Relaxed structures: P-3m1 Ta2C(10-10) on C2/m Ta2Te3(20-1)

7 cells of Ta2C(10-10) on 3 of Ta2Te3(20-1), with [1-21-6] along [112]; the film is strained by +1.3% and −0.1% in the plane and −0.3% along its normal. The learned potential PET-MAD placed the film on the substrate, for up to three pairs of terminations. DFT then relaxed up to 6 Å on each side of the interface, with the rest of the substrate held and the rest of the film rigid, and the same atoms of each slab alone.

The interface (35 C, 94 Ta and 36 Te atoms), relaxed in r2SCAN+rVV10:
165
Lattice="1.7595 10.2702 0 -10.5572 0 0 0 0 40.32" pbc="T T F"
Te -7.037 6.801 7.067
Te -3.518 6.801 7.067
Te 0.001 6.801 7.067
Te -8.802 10.087 7.825
Te -5.283 10.087 7.825
Te -1.764 10.087 7.825
Te -8.797 3.224 7.905
Te -5.278 3.224 7.905
Te -1.759 3.224 7.905
Ta -8.8 5.849 9.013
Ta -5.281 5.849 9.013
Ta -1.762 5.849 9.013
Ta -7.04 8.402 9.363
Ta -3.521 8.402 9.363
Ta -0.002 8.402 9.363
Ta -8.806 1.071 9.733
Ta -5.287 1.071 9.733
Ta -1.767 1.071 9.733
Ta -7.04 3.633 10.047
Ta -3.521 3.633 10.047
Ta -0.002 3.633 10.047
Te -7.037 6.244 11.152
Te -3.518 6.244 11.152
Te 0.001 6.244 11.152
Te -8.803 9.655 11.268
Te -5.284 9.655 11.268
Te -1.765 9.655 11.268
Te -8.798 2.702 11.992
Te -5.279 2.702 11.992
Te -1.76 2.702 11.992
Te -8.798 7.185 14.413
Te -5.279 7.185 14.413
Te -1.759 7.185 14.413
Te -8.805 0.183 15.121
Te -5.281 0.18 15.106
Te -1.742 0.178 15.103
Te -7.095 3.628 15.158
Te -3.497 3.612 15.188
Te 0.036 3.623 15.165
Ta -7.054 6.263 16.385
Ta -3.52 6.269 16.358
Ta 0.033 6.272 16.396
Ta -8.787 8.813 16.71
Ta -5.258 8.785 16.706
Ta -1.759 8.802 16.687
Ta -3.515 1.413 16.962
Ta -7.027 1.468 16.951
Ta -0.027 1.499 17.004
Ta -5.339 4.118 17.21
Ta -8.83 4.138 17.325
Ta -1.685 4.139 17.253
Te -5.288 6.613 18.556
Te -1.766 6.7 18.588
Te -3.533 10.048 18.65
Te 0.007 10.069 18.593
Te -7.008 10.169 18.552
Te -8.804 6.728 18.668
Te -3.511 3.203 19.007
Te -7.049 3.089 19.18
Te -0.013 3.143 19.343
Ta -10.167 0.928 21.083
Ta -5.142 3.923 21.145
Ta -7.844 5.343 21.109
Ta -0.027 6.875 21.137
Ta -2.803 8.311 21.074
Ta -5.574 9.777 21.086
Ta -2.215 2.504 21.292
C -4.74 7.998 21.804
C -7.527 9.422 21.84
C -1.488 0.63 21.894
C -4.272 2.137 21.912
C 0.774 5.076 21.851
C -1.972 6.541 21.873
C -7.043 3.601 22.011
Ta -3.45 0.316 22.735
Ta -8.998 3.248 22.742
Ta -3.926 6.188 22.704
Ta -6.696 7.628 22.69
Ta -6.21 1.788 22.774
Ta -1.183 4.756 22.763
Ta 1.096 9.103 22.753
Ta -8.687 0.311 23.682
Ta -3.662 3.27 23.74
Ta -6.43 4.738 23.746
Ta -9.185 6.196 23.724
Ta -1.401 7.671 23.712
Ta -4.165 9.123 23.699
Ta -0.888 1.779 23.753
C -6.152 8.71 24.545
C -2.891 1.372 24.572
C -5.66 2.842 24.584
C -8.429 4.31 24.571
C -0.621 5.796 24.575
C -3.391 7.251 24.55
C 1.65 10.166 24.57
Ta -5.349 6.882 25.443
Ta -8.105 8.343 25.446
Ta -4.854 1.004 25.457
Ta -7.631 2.473 25.458
Ta 0.167 3.949 25.457
Ta -2.595 5.417 25.454
Ta -0.327 9.808 25.452
Ta -10.101 1.022 26.37
Ta -2.309 2.489 26.37
Ta -5.074 3.956 26.37
Ta -7.839 5.423 26.37
Ta -0.046 6.891 26.37
Ta -2.811 8.358 26.37
Ta -5.576 9.825 26.37
C -1.515 0.65 27.262
C -4.28 2.117 27.262
C -7.045 3.584 27.262
C 0.747 5.051 27.262
C -2.018 6.518 27.262
C -4.782 7.986 27.262
C -7.548 9.453 27.262
Ta -3.487 0.277 28.154
Ta -6.252 1.744 28.154
Ta -9.017 3.212 28.154
Ta -1.225 4.679 28.154
Ta -3.99 6.146 28.154
Ta -6.755 7.613 28.154
Ta 1.037 9.08 28.154
Ta -8.728 0.286 29.079
Ta -0.936 1.754 29.079
Ta -3.701 3.221 29.079
Ta -6.466 4.688 29.079
Ta -9.231 6.155 29.079
Ta -1.439 7.622 29.079
Ta -4.204 9.089 29.079
C -2.904 1.391 29.961
C -5.669 2.858 29.961
C -8.434 4.325 29.961
C -0.642 5.792 29.961
C -3.407 7.26 29.961
C -6.172 8.727 29.961
C 1.62 10.194 29.961
Ta -4.899 0.966 30.771
Ta -7.664 2.433 30.771
Ta 0.128 3.9 30.771
Ta -2.637 5.367 30.771
Ta -5.402 6.835 30.771
Ta -8.167 8.302 30.771
Ta -0.375 9.769 30.771
Ta -10.156 0.947 31.798
Ta -2.364 2.414 31.798
Ta -5.129 3.881 31.798
Ta -7.894 5.348 31.798
Ta -0.102 6.815 31.798
Ta -2.867 8.282 31.798
Ta -5.632 9.75 31.798
C -1.575 0.594 32.698
C -4.34 2.061 32.698
C -7.105 3.528 32.698
C 0.687 4.995 32.698
C -2.078 6.462 32.698
C -4.843 7.929 32.698
C -7.608 9.397 32.698
Ta -3.548 0.232 33.267
Ta -6.313 1.699 33.267
Ta -9.078 3.166 33.267
Ta -1.286 4.633 33.267
Ta -4.051 6.1 33.267
Ta -6.816 7.567 33.267
Ta 0.977 9.035 33.267

The strained slab of P-3m1 Ta2C(10-10) alone (35 C and 70 Ta atoms), relaxed in r2SCAN+rVV10:
105
Lattice="1.7595 10.2702 0 -10.5572 0 0 0 0 25.6" pbc="T T F"
Ta -10.04 1.084 6.771
Ta -2.247 2.551 6.771
Ta -5.012 4.018 6.771
Ta -7.777 5.485 6.771
Ta 0.014 6.952 6.771
Ta -2.75 8.42 6.771
Ta -5.515 9.887 6.771
C -1.469 0.694 7.347
C -4.234 2.161 7.347
C -6.999 3.628 7.347
C 0.793 5.095 7.347
C -1.972 6.562 7.347
C -4.737 8.03 7.347
C -7.502 9.496 7.347
Ta -3.436 0.353 8.253
Ta -6.201 1.82 8.253
Ta -8.966 3.288 8.253
Ta -1.173 4.755 8.253
Ta -3.939 6.222 8.253
Ta -6.703 7.689 8.254
Ta 1.089 9.156 8.253
Ta -8.691 0.326 9.268
Ta -0.898 1.794 9.268
Ta -3.663 3.261 9.268
Ta -6.428 4.728 9.268
Ta -9.193 6.195 9.268
Ta -1.401 7.662 9.268
Ta -4.166 9.129 9.268
C -2.892 1.378 10.111
C -5.657 2.845 10.111
C -8.422 4.312 10.111
C -0.629 5.779 10.111
C -3.394 7.246 10.111
C -6.159 8.714 10.111
C 1.633 10.181 10.111
Ta -4.862 1.008 10.987
Ta -7.627 2.476 10.987
Ta 0.166 3.943 10.987
Ta -2.599 5.41 10.987
Ta -5.364 6.877 10.987
Ta -8.129 8.344 10.987
Ta -0.337 9.812 10.987
Ta -10.104 1.023 11.909
Ta -2.312 2.49 11.909
Ta -5.077 3.958 11.909
Ta -7.842 5.425 11.909
Ta -0.05 6.892 11.909
Ta -2.815 8.359 11.909
Ta -5.58 9.826 11.909
C -1.518 0.651 12.8
C -4.283 2.118 12.8
C -7.048 3.585 12.8
C 0.744 5.052 12.8
C -2.021 6.52 12.8
C -4.786 7.987 12.8
C -7.551 9.454 12.8
Ta -3.491 0.278 13.692
Ta -6.256 1.746 13.692
Ta -9.021 3.213 13.692
Ta -1.229 4.68 13.692
Ta -3.994 6.147 13.692
Ta -6.758 7.614 13.692
Ta 1.034 9.082 13.692
Ta -8.732 0.288 14.618
Ta -0.94 1.755 14.618
Ta -3.705 3.222 14.618
Ta -6.47 4.689 14.618
Ta -9.235 6.156 14.618
Ta -1.442 7.623 14.618
Ta -4.207 9.091 14.618
C -2.908 1.392 15.5
C -5.673 2.859 15.5
C -8.438 4.327 15.5
C -0.646 5.794 15.5
C -3.411 7.261 15.5
C -6.176 8.728 15.5
C 1.617 10.195 15.5
Ta -4.903 0.967 16.309
Ta -7.668 2.434 16.309
Ta 0.124 3.902 16.309
Ta -2.64 5.369 16.309
Ta -5.405 6.836 16.309
Ta -8.17 8.303 16.309
Ta -0.378 9.77 16.309
Ta -10.16 0.948 17.336
Ta -2.368 2.415 17.336
Ta -5.132 3.882 17.336
Ta -7.897 5.349 17.336
Ta -0.105 6.816 17.336
Ta -2.87 8.284 17.336
Ta -5.635 9.751 17.336
C -1.579 0.595 18.236
C -4.344 2.062 18.236
C -7.109 3.529 18.236
C 0.683 4.996 18.236
C -2.082 6.464 18.236
C -4.847 7.931 18.236
C -7.612 9.398 18.236
Ta -3.551 0.233 18.806
Ta -6.316 1.7 18.806
Ta -9.081 3.167 18.806
Ta -1.289 4.635 18.806
Ta -4.054 6.102 18.806
Ta -6.819 7.569 18.806
Ta 0.973 9.036 18.806

The interface (35 C, 94 Ta and 36 Te atoms), relaxed in r2SCAN+rVV10:
165
Lattice="1.7595 10.2702 0 -10.5572 0 0 0 0 40.32" pbc="T T F"
Te -7.037 6.801 7.155
Te -3.518 6.801 7.155
Te 0.001 6.801 7.155
Te -8.802 10.087 7.913
Te -5.283 10.087 7.913
Te -1.764 10.087 7.913
Te -8.797 3.224 7.993
Te -5.278 3.224 7.993
Te -1.759 3.224 7.993
Ta -8.8 5.849 9.101
Ta -5.281 5.849 9.101
Ta -1.762 5.849 9.101
Ta -7.04 8.402 9.45
Ta -3.521 8.402 9.45
Ta -0.002 8.402 9.45
Ta -8.806 1.071 9.821
Ta -5.287 1.071 9.821
Ta -1.767 1.071 9.821
Ta -7.04 3.633 10.134
Ta -3.521 3.633 10.134
Ta -0.002 3.633 10.134
Te -7.037 6.244 11.239
Te -3.518 6.244 11.239
Te 0.001 6.244 11.239
Te -8.803 9.655 11.355
Te -5.284 9.655 11.355
Te -1.765 9.655 11.355
Te -8.798 2.702 12.08
Te -5.279 2.702 12.08
Te -1.76 2.702 12.08
Te -8.798 7.185 14.501
Te -5.279 7.185 14.501
Te -1.759 7.185 14.501
Te -1.782 0.142 15.147
Te -8.763 0.213 15.238
Te -5.305 0.233 15.228
Te -3.464 3.628 15.198
Te 0.004 3.65 15.242
Te -7.092 3.641 15.297
Ta -7.118 6.279 16.477
Ta -3.459 6.303 16.455
Ta 0.005 6.277 16.495
Ta -8.79 8.771 16.806
Ta -5.274 8.849 16.791
Ta -1.79 8.79 16.775
Ta -0.047 1.444 16.964
Ta -3.503 1.498 17.055
Ta -7.009 1.525 17.16
Ta -5.208 4.159 17.238
Ta -1.739 4.15 17.347
Ta -8.869 4.108 17.419
Te -5.292 6.715 18.548
Te -0.034 10.072 18.534
Te -8.807 6.696 18.778
Te -1.769 6.717 18.79
Te -7.034 10.096 18.803
Te -3.544 10.151 18.772
Te -0.162 2.849 19.228
Te -3.564 3.228 19.242
Te -6.92 3.541 19.309
Ta -3.289 0.361 20.914
Ta 1.176 9.106 20.923
Ta -1.241 4.789 20.962
Ta -3.86 6.207 20.951
Ta -6.529 7.585 20.955
Ta -6.104 1.631 21.102
Ta -8.923 3.238 21.163
Ta -8.569 0.317 21.786
Ta -9.101 6.258 21.805
Ta -1.292 7.714 21.816
Ta -4.017 9.145 21.818
Ta -0.78 1.814 21.876
Ta -6.346 4.764 21.921
Ta -3.546 3.292 21.954
C -2.759 1.412 22.699
C -5.54 2.888 22.731
C -0.51 5.855 22.678
C -3.265 7.299 22.692
C -6.018 8.756 22.67
C -8.798 10.212 22.662
C -8.304 4.418 22.771
Ta -4.721 1.022 23.628
Ta -7.503 2.507 23.648
Ta 0.269 4.012 23.612
Ta -2.48 5.458 23.618
Ta -5.236 6.915 23.597
Ta -8.01 8.37 23.579
Ta -0.214 9.829 23.584
Ta -9.98 1.051 24.468
Ta -2.188 2.521 24.515
Ta -4.957 3.996 24.522
Ta -7.736 5.476 24.522
Ta 0.054 6.938 24.487
Ta -2.7 8.396 24.488
Ta -5.459 9.861 24.469
C -1.393 0.678 25.385
C -4.161 2.154 25.404
C -6.93 3.635 25.412
C 0.856 5.1 25.401
C -1.901 6.563 25.399
C -4.666 8.03 25.39
C -7.431 9.488 25.375
Ta -3.37 0.321 26.28
Ta -6.135 1.788 26.28
Ta -8.9 3.256 26.28
Ta -1.108 4.723 26.28
Ta -3.873 6.19 26.28
Ta -6.638 7.657 26.28
Ta 1.155 9.124 26.28
Ta -8.601 0.333 27.174
Ta -0.809 1.8 27.174
Ta -3.574 3.267 27.174
Ta -6.339 4.734 27.174
Ta -9.104 6.201 27.174
Ta -1.312 7.668 27.174
Ta -4.077 9.136 27.174
C -2.78 1.427 28.066
C -5.545 2.895 28.066
C -8.31 4.362 28.066
C -0.518 5.829 28.066
C -3.283 7.296 28.066
C -6.048 8.763 28.066
C 1.745 10.23 28.066
Ta -4.748 1.052 28.966
Ta -7.513 2.519 28.966
Ta 0.28 3.986 28.966
Ta -2.485 5.453 28.966
Ta -5.25 6.92 28.966
Ta -8.015 8.387 28.966
Ta -0.223 9.855 28.966
Ta -9.982 1.087 29.807
Ta -2.19 2.554 29.807
Ta -4.955 4.021 29.807
Ta -7.72 5.488 29.807
Ta 0.072 6.955 29.807
Ta -2.693 8.422 29.807
Ta -5.458 9.889 29.807
C -1.394 0.714 30.754
C -4.159 2.181 30.754
C -6.924 3.648 30.754
C 0.868 5.115 30.754
C -1.897 6.582 30.754
C -4.662 8.05 30.754
C -7.427 9.517 30.754
Ta -3.343 0.381 31.688
Ta -6.108 1.848 31.688
Ta -8.873 3.315 31.688
Ta -1.081 4.782 31.688
Ta -3.846 6.249 31.688
Ta -6.611 7.716 31.688
Ta 1.181 9.184 31.688
Ta -8.634 0.304 32.533
Ta -0.842 1.772 32.533
Ta -3.607 3.239 32.533
Ta -6.372 4.706 32.533
Ta -9.137 6.173 32.533
Ta -1.345 7.64 32.533
Ta -4.11 9.107 32.533
C -10.513 0.102 33.245
C -2.721 1.569 33.245
C -5.486 3.036 33.245
C -8.251 4.504 33.245
C -0.459 5.971 33.245
C -3.224 7.438 33.245
C -5.989 8.905 33.245

The strained slab of P-3m1 Ta2C(10-10) alone (35 C and 70 Ta atoms), relaxed in r2SCAN+rVV10:
105
Lattice="1.7595 10.2702 0 -10.5572 0 0 0 0 25.6" pbc="T T F"
Ta -3.372 0.288 6.707
Ta -6.137 1.755 6.707
Ta -8.902 3.223 6.707
Ta -1.11 4.69 6.707
Ta -3.875 6.157 6.707
Ta -6.64 7.624 6.707
Ta 1.153 9.091 6.707
Ta -8.593 0.395 7.486
Ta -0.8 1.863 7.486
Ta -3.565 3.33 7.486
Ta -6.33 4.797 7.486
Ta -9.095 6.264 7.486
Ta -1.303 7.731 7.486
Ta -4.068 9.198 7.486
C -2.771 1.463 8.355
C -5.536 2.931 8.355
C -8.301 4.398 8.355
C -0.508 5.865 8.356
C -3.273 7.332 8.355
C -6.038 8.799 8.355
C 1.754 10.266 8.356
Ta -4.733 1.083 9.277
Ta -7.498 2.55 9.277
Ta 0.294 4.017 9.277
Ta -2.471 5.484 9.277
Ta -5.236 6.951 9.277
Ta -8.001 8.419 9.277
Ta -0.209 9.886 9.277
Ta -9.988 1.101 10.144
Ta -2.196 2.568 10.144
Ta -4.96 4.035 10.144
Ta -7.726 5.502 10.144
Ta 0.067 6.97 10.144
Ta -2.698 8.437 10.144
Ta -5.463 9.904 10.144
C -1.392 0.741 11.056
C -4.157 2.209 11.056
C -6.922 3.676 11.056
C 0.87 5.143 11.056
C -1.895 6.61 11.056
C -4.66 8.077 11.056
C -7.425 9.544 11.056
Ta -3.363 0.369 11.937
Ta -6.128 1.836 11.937
Ta -8.893 3.303 11.937
Ta -1.101 4.77 11.937
Ta -3.866 6.237 11.937
Ta -6.631 7.705 11.937
Ta 1.161 9.172 11.937
Ta -8.595 0.38 12.832
Ta -0.802 1.847 12.832
Ta -3.567 3.314 12.832
Ta -6.332 4.782 12.832
Ta -9.097 6.249 12.832
Ta -1.305 7.716 12.832
Ta -4.07 9.183 12.832
C -0.009 0.008 13.723
C -2.773 1.475 13.723
C -5.538 2.942 13.723
C -8.303 4.409 13.723
C -0.511 5.876 13.723
C -3.276 7.344 13.723
C -6.041 8.811 13.723
Ta -4.741 1.099 14.624
Ta -7.506 2.566 14.624
Ta 0.286 4.033 14.624
Ta -2.479 5.5 14.624
Ta -5.244 6.968 14.624
Ta -8.009 8.435 14.624
Ta -0.217 9.902 14.624
Ta -9.976 1.134 15.465
Ta -2.184 2.601 15.465
Ta -4.949 4.068 15.465
Ta -7.714 5.535 15.465
Ta 0.078 7.003 15.465
Ta -2.687 8.47 15.465
Ta -5.451 9.937 15.465
C -1.388 0.761 16.412
C -4.153 2.228 16.412
C -6.918 3.696 16.412
C 0.874 5.163 16.412
C -1.891 6.63 16.412
C -4.656 8.097 16.412
C -7.421 9.564 16.412
Ta -3.337 0.428 17.346
Ta -6.102 1.895 17.346
Ta -8.867 3.362 17.346
Ta -1.074 4.83 17.346
Ta -3.839 6.297 17.346
Ta -6.604 7.764 17.346
Ta 1.188 9.231 17.346
Ta -8.628 0.352 18.19
Ta -0.836 1.819 18.19
Ta -3.601 3.286 18.19
Ta -6.366 4.753 18.19
Ta -9.131 6.221 18.19
Ta -1.339 7.688 18.19
Ta -4.104 9.155 18.19
C -10.507 0.15 18.903
C -2.714 1.617 18.903
C -5.479 3.084 18.903
C -8.244 4.551 18.903
C -0.452 6.018 18.903
C -3.217 7.485 18.903
C -5.982 8.953 18.903

The interface (35 C, 94 Ta and 36 Te atoms), relaxed in r2SCAN+rVV10:
165
Lattice="1.7595 10.2702 0 -10.5572 0 0 0 0 40.32" pbc="T T F"
Te -7.037 6.801 7.065
Te -3.518 6.801 7.065
Te 0.001 6.801 7.065
Te -8.802 10.087 7.824
Te -5.283 10.087 7.824
Te -1.764 10.087 7.824
Te -8.797 3.224 7.903
Te -5.278 3.224 7.903
Te -1.759 3.224 7.903
Ta -8.8 5.849 9.012
Ta -5.281 5.849 9.012
Ta -1.762 5.849 9.012
Ta -7.04 8.402 9.361
Ta -3.521 8.402 9.361
Ta -0.002 8.402 9.361
Ta -8.806 1.071 9.731
Ta -5.287 1.071 9.731
Ta -1.767 1.071 9.731
Ta -7.04 3.633 10.045
Ta -3.521 3.633 10.045
Ta -0.002 3.633 10.045
Te -7.037 6.244 11.15
Te -3.518 6.244 11.15
Te 0.001 6.244 11.15
Te -8.803 9.655 11.266
Te -5.284 9.655 11.266
Te -1.765 9.655 11.266
Te -8.798 2.702 11.99
Te -5.279 2.702 11.99
Te -1.76 2.702 11.99
Te -8.798 7.185 14.412
Te -5.279 7.185 14.412
Te -1.759 7.185 14.412
Te -5.252 0.146 15.076
Te -8.809 0.186 15.125
Te -7.042 3.623 15.116
Te -1.746 0.213 15.153
Te -3.481 3.645 15.18
Te -0.017 3.604 15.179
Ta -7.01 6.28 16.38
Ta -3.518 6.283 16.405
Ta 0 6.277 16.372
Ta -8.829 8.801 16.675
Ta -5.239 8.752 16.692
Ta -1.76 8.774 16.711
Ta -6.985 1.446 16.902
Ta -3.534 1.49 16.961
Ta 0.009 1.536 17.067
Ta -8.793 4.071 17.235
Ta -5.298 4.063 17.216
Ta -1.729 4.073 17.334
Te -8.782 6.7 18.487
Te -1.738 6.653 18.523
Te -7.034 10.045 18.519
Te -5.272 6.654 18.588
Te -3.493 10.134 18.559
Te -0.005 10.104 18.62
Te -7.07 3.017 19.076
Te -3.566 3.139 19.157
Te 0.079 3.259 19.304
C -9.994 0.693 21.054
C -2.193 2.149 21.077
C -4.878 3.671 21.114
C -7.721 5.103 21.105
C 0.122 6.554 21.058
C -2.7 8.058 21.052
C -5.401 9.498 21.056
Ta -1.337 0.408 21.692
Ta -1.814 6.322 21.71
Ta -4.591 7.759 21.701
Ta -7.332 9.236 21.697
Ta -4.096 1.859 21.823
Ta -6.815 3.383 21.806
Ta -9.623 4.802 21.753
Ta -6.604 0.342 22.646
Ta -9.39 1.802 22.626
Ta 0.69 7.673 22.645
Ta -2.106 9.159 22.643
Ta -1.591 3.273 22.672
Ta -4.317 4.771 22.718
Ta -7.136 6.224 22.664
C -1.281 7.334 23.545
C -6.818 10.261 23.538
C -0.779 1.456 23.559
C -3.534 2.924 23.589
C -6.292 4.43 23.606
C -9.072 5.864 23.58
C -4.054 8.793 23.557
Ta -2.743 1.054 24.474
Ta -5.526 2.536 24.49
Ta -8.284 4.005 24.481
Ta -0.498 5.476 24.464
Ta -3.255 6.945 24.463
Ta -6.031 8.403 24.461
Ta -8.793 9.874 24.458
Ta -8.002 1.085 25.363
Ta -0.201 2.55 25.37
Ta -2.969 4.017 25.39
Ta -5.74 5.497 25.393
Ta -8.507 6.96 25.382
Ta -0.714 8.424 25.369
Ta -3.48 9.889 25.369
C -9.973 0.711 26.256
C -2.181 2.178 26.256
C -4.946 3.645 26.256
C -7.711 5.112 26.256
C 0.081 6.579 26.256
C -2.684 8.046 26.256
C -5.449 9.514 26.256
Ta -1.388 0.338 27.148
Ta -4.154 1.805 27.148
Ta -6.918 3.272 27.148
Ta -9.684 4.74 27.148
Ta -1.891 6.207 27.148
Ta -4.656 7.674 27.148
Ta -7.421 9.141 27.148
Ta -6.62 0.349 28.042
Ta -9.384 1.816 28.042
Ta -1.592 3.284 28.042
Ta -4.357 4.751 28.042
Ta -7.122 6.218 28.042
Ta 0.67 7.685 28.042
Ta -2.095 9.152 28.042
C -0.802 1.443 28.939
C -3.567 2.91 28.939
C -6.332 4.378 28.939
C -9.097 5.845 28.939
C -1.304 7.312 28.939
C -4.069 8.779 28.939
C -6.834 10.246 28.939
Ta -2.766 1.078 29.809
Ta -5.531 2.545 29.809
Ta -8.296 4.012 29.809
Ta -0.504 5.479 29.809
Ta -3.269 6.946 29.809
Ta -6.034 8.413 29.809
Ta -8.799 9.881 29.809
Ta -8.015 1.083 30.736
Ta -0.223 2.55 30.736
Ta -2.988 4.017 30.736
Ta -5.753 5.484 30.736
Ta -8.518 6.951 30.736
Ta -0.726 8.418 30.736
Ta -3.491 9.885 30.736
C -9.988 0.69 31.606
C -2.196 2.157 31.606
C -4.961 3.624 31.606
C -7.726 5.092 31.606
C 0.067 6.559 31.606
C -2.698 8.026 31.606
C -5.463 9.493 31.606
Ta -1.404 0.298 32.482
Ta -4.169 1.765 32.482
Ta -6.934 3.232 32.482
Ta -9.699 4.699 32.482
Ta -1.907 6.167 32.482
Ta -4.672 7.634 32.482
Ta -7.437 9.101 32.482
Ta -6.639 0.368 33.28
Ta -9.403 1.835 33.28
Ta -1.611 3.302 33.28
Ta -4.376 4.769 33.28
Ta -7.141 6.236 33.28
Ta 0.651 7.703 33.28
Ta -2.114 9.171 33.28

The strained slab of P-3m1 Ta2C(10-10) alone (35 C and 70 Ta atoms), relaxed in r2SCAN+rVV10:
105
Lattice="1.7595 10.2702 0 -10.5572 0 0 0 0 25.6" pbc="T T F"
C -9.904 0.635 6.684
C -2.111 2.102 6.684
C -4.877 3.569 6.684
C -7.642 5.036 6.684
C 0.151 6.504 6.684
C -2.614 7.971 6.684
C -5.379 9.438 6.684
Ta -1.242 0.395 7.386
Ta -4.007 1.863 7.386
Ta -6.772 3.33 7.386
Ta -9.537 4.797 7.386
Ta -1.744 6.264 7.386
Ta -4.51 7.731 7.386
Ta -7.275 9.198 7.386
Ta -6.542 0.31 8.253
Ta -9.307 1.777 8.253
Ta -1.515 3.245 8.253
Ta -4.279 4.712 8.253
Ta -7.045 6.179 8.253
Ta 0.748 7.646 8.253
Ta -2.017 9.113 8.253
C -0.698 1.442 9.185
C -3.463 2.909 9.185
C -6.228 4.376 9.185
C -8.993 5.844 9.185
C -1.201 7.311 9.185
C -3.966 8.778 9.185
C -6.731 10.245 9.185
Ta -2.675 1.051 10.102
Ta -5.44 2.518 10.102
Ta -8.205 3.985 10.102
Ta -0.413 5.452 10.102
Ta -3.178 6.919 10.102
Ta -5.943 8.386 10.102
Ta -8.708 9.854 10.102
Ta -7.92 1.072 10.985
Ta -0.128 2.539 10.985
Ta -2.893 4.006 10.985
Ta -5.658 5.473 10.985
Ta -8.423 6.941 10.985
Ta -0.631 8.408 10.985
Ta -3.396 9.875 10.985
C -9.89 0.699 11.878
C -2.098 2.166 11.878
C -4.863 3.633 11.878
C -7.628 5.101 11.878
C 0.164 6.568 11.878
C -2.601 8.035 11.878
C -5.366 9.502 11.878
Ta -1.306 0.327 12.77
Ta -4.071 1.794 12.77
Ta -6.836 3.261 12.77
Ta -9.601 4.728 12.77
Ta -1.809 6.195 12.77
Ta -4.573 7.662 12.77
Ta -7.338 9.13 12.77
Ta -6.537 0.338 13.665
Ta -9.302 1.805 13.665
Ta -1.51 3.272 13.665
Ta -4.275 4.739 13.665
Ta -7.04 6.206 13.665
Ta 0.753 7.674 13.665
Ta -2.012 9.141 13.665
C -0.719 1.432 14.561
C -3.484 2.899 14.561
C -6.249 4.366 14.561
C -9.014 5.833 14.561
C -1.222 7.3 14.561
C -3.987 8.767 14.561
C -6.752 10.235 14.561
Ta -2.683 1.066 15.431
Ta -5.448 2.533 15.431
Ta -8.213 4 15.431
Ta -0.421 5.468 15.431
Ta -3.186 6.935 15.431
Ta -5.951 8.402 15.431
Ta -8.716 9.869 15.431
Ta -7.933 1.071 16.359
Ta -0.14 2.538 16.359
Ta -2.905 4.005 16.359
Ta -5.67 5.472 16.359
Ta -8.435 6.94 16.359
Ta -0.643 8.407 16.359
Ta -3.408 9.874 16.359
C -9.905 0.678 17.229
C -2.113 2.146 17.229
C -4.878 3.613 17.229
C -7.643 5.08 17.229
C 0.149 6.547 17.229
C -2.616 8.014 17.229
C -5.381 9.482 17.229
Ta -1.321 0.286 18.105
Ta -4.086 1.754 18.105
Ta -6.851 3.221 18.105
Ta -9.616 4.688 18.105
Ta -1.824 6.155 18.105
Ta -4.589 7.622 18.105
Ta -7.354 9.089 18.105
Ta -6.556 0.356 18.902
Ta -9.321 1.823 18.902
Ta -1.529 3.29 18.902
Ta -4.294 4.758 18.902
Ta -7.059 6.225 18.902
Ta 0.734 7.692 18.902
Ta -2.031 9.159 18.902
